Relaxed structures: Pnma TiSi(001) on Pnma SrZnO2(100)

3 cells of TiSi(001) on 2 of SrZnO2(100), with [100] along [010]; the film is strained by +4.0% and +2.5% in the plane and −1.4% along its normal. The learned potential PET-MAD placed the film on the substrate, for up to three pairs of terminations. DFT then relaxed up to 6 Å on each side of the interface, with the rest of the substrate held and the rest of the film rigid, and the same atoms of each slab alone.

The interface (56 O, 30 Si, 28 Sr, 30 Ti and 28 Zn atoms), relaxed in r2SCAN+rVV10:
172
Lattice="6.6658 0 0 0 11.318 0 0 0 46.08" pbc="T T F"
O 2.501 0.58 6.55
O 5.834 0.58 6.55
Sr 0.835 10.023 6.772
Sr 4.168 10.023 6.772
Zn 0.835 1.593 6.933
Zn 4.168 1.593 6.933
O 2.501 8.606 7.728
O 5.833 8.606 7.728
O 0.831 2.663 8.406
O 4.163 2.663 8.406
Sr 0.831 7.117 9.152
Sr 4.164 7.117 9.152
Zn 2.5 9.799 9.302
Zn 5.833 9.799 9.302
O 0.833 10.814 9.379
O 4.166 10.814 9.379
Zn 0.834 4.197 9.592
Zn 4.167 4.197 9.592
O 2.499 5.306 9.559
O 5.832 5.306 9.559
Sr 2.499 1.556 9.81
Sr 5.832 1.556 9.81
O 2.496 8.426 10.667
O 5.829 8.426 10.667
O 0.832 2.927 11.211
O 4.165 2.927 11.211
Zn 2.5 7.133 12.094
Zn 5.833 7.133 12.094
Sr 0.832 9.834 12.073
Sr 4.165 9.834 12.073
O 2.5 0.456 12.3
O 5.833 0.456 12.3
O 0.833 6.115 12.414
O 4.166 6.115 12.414
Zn 0.833 1.474 12.62
Zn 4.166 1.474 12.62
Sr 2.5 4.171 12.692
Sr 5.833 4.171 12.692
O 2.5 8.575 13.515
O 5.833 8.575 13.515
O 0.833 2.743 14.094
O 4.166 2.743 14.094
Sr 0.833 7.147 14.917
Sr 4.166 7.147 14.917
Zn 2.5 9.844 14.989
Zn 5.833 9.844 14.989
O 2.5 5.202 15.195
O 5.833 5.202 15.195
O 0.833 10.861 15.309
O 4.166 10.861 15.309
Zn 0.833 4.185 15.515
Zn 4.166 4.185 15.515
Sr 2.5 1.488 15.588
Sr 5.833 1.488 15.588
O 2.5 8.402 16.41
O 5.833 8.402 16.41
O 0.833 2.916 16.99
O 4.166 2.916 16.99
Sr 0.833 9.83 17.812
Sr 4.166 9.83 17.812
Zn 2.5 7.133 17.885
Zn 5.833 7.133 17.885
O 2.5 0.456 18.091
O 5.833 0.456 18.091
O 0.833 6.115 18.205
O 4.166 6.115 18.205
Zn 0.833 1.474 18.411
Zn 4.166 1.474 18.411
Sr 2.5 4.171 18.483
Sr 5.833 4.171 18.483
O 2.5 8.575 19.306
O 5.833 8.575 19.306
O 0.833 2.743 19.885
O 4.166 2.743 19.885
Sr 0.833 7.147 20.708
Sr 4.166 7.147 20.708
Zn 2.5 9.844 20.78
Zn 5.833 9.844 20.78
O 2.5 5.202 20.986
O 5.833 5.202 20.986
O 0.833 10.861 21.1
O 4.166 10.861 21.1
Sr 2.471 1.521 21.311
Sr 5.831 1.502 21.282
Zn 0.866 4.222 21.312
Zn 4.136 4.206 21.356
O 2.506 8.379 22.184
O 5.844 8.402 22.248
O 0.718 2.836 22.597
O 4.157 2.924 22.835
Sr 0.819 9.776 23.436
Sr 4.237 9.762 23.581
Zn 2.498 7.121 23.741
O 2.489 0.463 23.927
Zn 4.146 1.421 23.955
O 5.853 0.589 24.088
Zn 0.952 1.718 24.111
Sr 5.904 4.297 24.08
O 0.852 6.128 24.075
O 4.193 6.182 24.141
Zn 5.883 7.242 24.158
O 2.541 8.76 25.003
O 5.943 8.91 25.169
O 0.752 2.944 25.528
Sr 2.495 4.586 25.474
Sr 2.006 10.776 26.209
Zn 3.374 7.823 26.412
Sr 5.894 1.509 26.664
O 4.244 3.318 26.752
Zn 5.52 9.247 27
O 4.229 10.922 26.967
O 0.138 10.736 27.623
Ti 3.898 3.438 28.513
Si 2.123 5.268 28.746
Si 2.187 1.539 28.829
Ti 3.881 7.087 28.809
Ti 3.857 10.899 28.753
Si 2.192 8.919 28.866
Ti 0.622 10.912 29.404
Si 5.515 5.231 29.64
Si 5.458 8.954 29.73
Si 5.437 1.517 29.757
Ti 0.749 3.354 29.852
Ti 0.728 7.107 29.865
Ti 3.149 1.489 31.209
Si 4.956 3.39 31.168
Ti 3.128 5.248 31.176
Si 4.978 7.093 31.204
Ti 3.18 8.994 31.222
Si 5.002 10.9 31.175
Si 1.621 3.357 32.226
Si 1.625 7.119 32.229
Si 1.606 10.904 32.157
Ti 6.431 1.495 32.279
Ti 6.454 5.23 32.266
Ti 6.454 8.993 32.275
Ti 4.016 3.342 33.581
Ti 4.01 7.127 33.583
Ti 4.012 10.901 33.584
Si 2.166 1.466 33.652
Si 2.166 5.239 33.652
Si 2.166 9.011 33.652
Si 5.499 1.466 34.683
Si 5.499 5.238 34.683
Si 5.499 9.011 34.683
Ti 0.677 3.36 34.751
Ti 0.677 7.133 34.751
Ti 0.677 10.905 34.751
Ti 3.101 1.468 36.052
Si 4.939 3.354 36.09
Ti 3.101 5.24 36.052
Si 4.939 7.127 36.09
Ti 3.101 9.013 36.052
Si 4.939 10.9 36.09
Si 1.624 3.356 37.139
Si 1.624 7.128 37.139
Si 1.624 10.901 37.139
Ti 6.454 1.466 37.16
Ti 6.454 5.238 37.16
Ti 6.454 9.011 37.16
Ti 4.062 3.356 38.476
Ti 4.062 7.129 38.476
Ti 4.062 10.902 38.476
Si 2.175 1.472 38.657
Si 2.175 5.244 38.657
Si 2.175 9.017 38.657
Ti 0.457 3.361 39.469
Ti 0.457 7.133 39.469
Ti 0.457 10.906 39.469
Si 5.444 1.473 39.559
Si 5.444 5.246 39.559
Si 5.444 9.019 39.559

The strained slab of Pnma TiSi(001) alone (30 Si and 30 Ti atoms), relaxed in r2SCAN+rVV10:
60
Lattice="6.6658 0 0 0 11.318 0 0 0 24" pbc="T T F"
Si 2.093 1.467 6.602
Si 2.093 5.239 6.602
Si 2.094 9.012 6.602
Ti 3.759 3.353 6.679
Ti 3.759 7.126 6.679
Ti 3.759 10.899 6.679
Si 5.43 1.466 7.479
Si 5.43 5.239 7.479
Si 5.429 9.012 7.479
Ti 0.702 3.353 7.692
Ti 0.702 7.126 7.692
Ti 0.702 10.898 7.692
Ti 3.118 1.465 9.013
Si 4.95 3.352 9.027
Ti 3.118 5.238 9.013
Si 4.95 7.125 9.027
Ti 3.118 9.011 9.013
Si 4.95 10.897 9.027
Ti 6.426 1.466 10.082
Si 1.594 3.352 10.065
Ti 6.426 5.238 10.083
Si 1.594 7.125 10.065
Ti 6.426 9.011 10.083
Si 1.594 10.897 10.065
Ti 3.988 3.352 11.421
Ti 3.988 7.124 11.421
Ti 3.988 10.897 11.421
Si 2.15 1.465 11.486
Si 2.15 5.238 11.486
Si 2.15 9.011 11.486
Si 5.483 1.465 12.517
Si 5.483 5.238 12.517
Si 5.483 9.01 12.517
Ti 0.661 3.359 12.585
Ti 0.661 7.132 12.585
Ti 0.661 10.905 12.585
Ti 3.084 1.467 13.886
Si 4.923 3.354 13.924
Ti 3.084 5.24 13.886
Si 4.923 7.126 13.924
Ti 3.084 9.012 13.886
Si 4.923 10.899 13.924
Ti 6.438 1.465 14.994
Si 1.607 3.355 14.973
Ti 6.438 5.238 14.994
Si 1.607 7.128 14.973
Ti 6.438 9.01 14.994
Si 1.607 10.9 14.973
Ti 4.045 3.356 16.31
Ti 4.045 7.128 16.31
Ti 4.045 10.901 16.31
Si 2.158 1.471 16.491
Si 2.158 5.244 16.491
Si 2.158 9.017 16.491
Ti 0.441 3.36 17.303
Ti 0.441 7.133 17.303
Ti 0.441 10.905 17.303
Si 5.428 1.473 17.392
Si 5.428 5.245 17.392
Si 5.428 9.018 17.392

The interface (56 O, 30 Si, 28 Sr, 30 Ti and 28 Zn atoms), relaxed in r2SCAN+rVV10:
172
Lattice="6.6658 0 0 0 11.318 0 0 0 48" pbc="T T F"
O 0.835 5.927 7.375
O 4.168 5.927 7.375
Zn 2.503 6.968 7.467
Zn 5.836 6.968 7.467
Sr 2.502 4.058 8.036
Sr 5.835 4.058 8.036
O 2.496 8.292 8.741
O 5.829 8.292 8.741
O 0.835 2.784 9.141
O 4.168 2.784 9.141
Zn 2.501 9.787 9.931
Zn 5.834 9.787 9.931
Sr 0.833 7.146 10.17
Sr 4.165 7.146 10.17
O 2.5 5.163 10.309
O 5.833 5.163 10.309
O 0.834 10.802 10.361
O 4.167 10.802 10.361
Sr 2.5 1.43 10.619
Sr 5.833 1.43 10.619
Zn 0.834 4.127 10.641
Zn 4.167 4.127 10.641
O 2.498 8.424 11.554
O 5.83 8.424 11.554
O 0.832 2.89 12.097
O 4.165 2.89 12.097
Sr 0.833 9.835 12.879
Sr 4.165 9.835 12.879
Zn 2.5 7.133 12.991
Zn 5.833 7.133 12.991
O 2.5 0.456 13.197
O 5.833 0.456 13.197
O 0.833 6.115 13.311
O 4.166 6.115 13.311
Zn 0.833 1.474 13.517
Zn 4.166 1.474 13.517
Sr 2.5 4.171 13.59
Sr 5.833 4.171 13.59
O 2.5 8.575 14.412
O 5.833 8.575 14.412
O 0.833 2.743 14.992
O 4.166 2.743 14.992
Sr 0.833 7.147 15.814
Sr 4.166 7.147 15.814
Zn 2.5 9.844 15.887
Zn 5.833 9.844 15.887
O 2.5 5.202 16.093
O 5.833 5.202 16.093
O 0.833 10.861 16.207
O 4.166 10.861 16.207
Zn 0.833 4.185 16.413
Zn 4.166 4.185 16.413
Sr 2.5 1.488 16.485
Sr 5.833 1.488 16.485
O 2.5 8.402 17.308
O 5.833 8.402 17.308
O 0.833 2.916 17.887
O 4.166 2.916 17.887
Sr 0.833 9.83 18.71
Sr 4.166 9.83 18.71
Zn 2.5 7.133 18.782
Zn 5.833 7.133 18.782
O 2.5 0.456 18.988
O 5.833 0.456 18.988
O 0.833 6.115 19.102
O 4.166 6.115 19.102
Zn 0.833 1.474 19.308
Zn 4.166 1.474 19.308
Sr 2.5 4.171 19.381
Sr 5.833 4.171 19.381
O 2.5 8.575 20.203
O 5.833 8.575 20.203
O 0.833 2.743 20.783
O 4.166 2.743 20.783
Sr 0.833 7.147 21.605
Sr 4.166 7.147 21.605
Zn 2.5 9.844 21.678
Zn 5.833 9.844 21.678
O 2.5 5.202 21.884
O 5.833 5.202 21.884
O 0.833 10.861 21.998
O 4.166 10.861 21.998
Zn 0.834 4.17 22.171
Zn 4.165 4.164 22.171
Sr 2.5 1.469 22.3
Sr 5.831 1.471 22.301
O 2.506 8.442 23.103
O 5.83 8.429 23.075
O 0.832 2.889 23.63
O 4.164 2.897 23.666
Zn 2.547 7.178 24.53
Zn 5.824 7.17 24.499
Sr 4.181 9.886 24.543
Sr 0.849 9.869 24.572
O 2.506 0.51 24.831
O 5.82 0.517 24.828
O 0.854 6.115 24.762
O 4.176 6.133 24.874
Sr 2.508 4.173 25.009
Sr 5.81 4.192 25.007
Zn 0.827 1.51 25.193
Zn 4.16 1.528 25.279
O 5.877 8.528 25.964
O 2.538 8.508 26.051
O 0.863 3.023 26.377
O 4.125 2.996 26.551
Sr 0.835 7.131 26.994
Sr 4.268 7.35 27.213
O 5.749 5.308 27.714
Zn 0.387 3.866 27.892
Zn 4.194 4.114 28.03
O 2.665 5.544 27.98
Ti 2.382 5.617 29.762
Si 0.64 11.316 29.837
Ti 2.352 1.842 29.866
Ti 2.32 9.468 29.94
Si 0.698 7.575 30.019
Si 0.687 3.709 30.147
Si 4.001 3.733 30.73
Si 3.973 7.568 30.742
Si 3.996 11.301 30.712
Ti 5.902 5.681 30.89
Ti 5.907 1.819 30.978
Ti 5.914 9.445 30.952
Si 3.516 1.849 32.269
Si 3.521 5.659 32.258
Ti 1.71 7.582 32.334
Si 3.518 9.443 32.293
Ti 1.674 11.305 32.267
Ti 1.749 3.732 32.355
Si 0.158 1.878 33.334
Ti 4.983 3.762 33.341
Si 0.16 5.652 33.296
Ti 4.982 7.538 33.346
Si 0.149 9.427 33.331
Ti 4.985 11.313 33.35
Ti 2.553 1.881 34.678
Ti 2.557 5.651 34.675
Ti 2.547 9.42 34.684
Si 0.705 3.765 34.751
Si 0.705 7.537 34.751
Si 0.705 11.31 34.751
Ti 5.882 1.886 35.85
Si 4.038 3.764 35.781
Ti 5.882 5.659 35.85
Si 4.038 7.537 35.781
Ti 5.882 9.432 35.85
Si 4.038 11.31 35.781
Si 3.478 1.881 37.188
Ti 1.64 3.767 37.151
Si 3.478 5.653 37.188
Ti 1.64 7.539 37.151
Si 3.478 9.426 37.188
Ti 1.64 11.312 37.151
Si 0.163 1.882 38.238
Si 0.163 5.655 38.238
Si 0.163 9.427 38.238
Ti 4.993 3.765 38.259
Ti 4.993 7.537 38.259
Ti 4.993 11.31 38.259
Ti 2.601 1.883 39.575
Ti 2.601 5.655 39.575
Ti 2.601 9.428 39.575
Si 0.714 3.771 39.755
Si 0.714 7.543 39.755
Si 0.714 11.316 39.755
Ti 5.662 1.887 40.567
Ti 5.662 5.659 40.567
Ti 5.662 9.432 40.567
Si 3.983 0 40.657
Si 3.983 3.772 40.657
Si 3.983 7.545 40.657
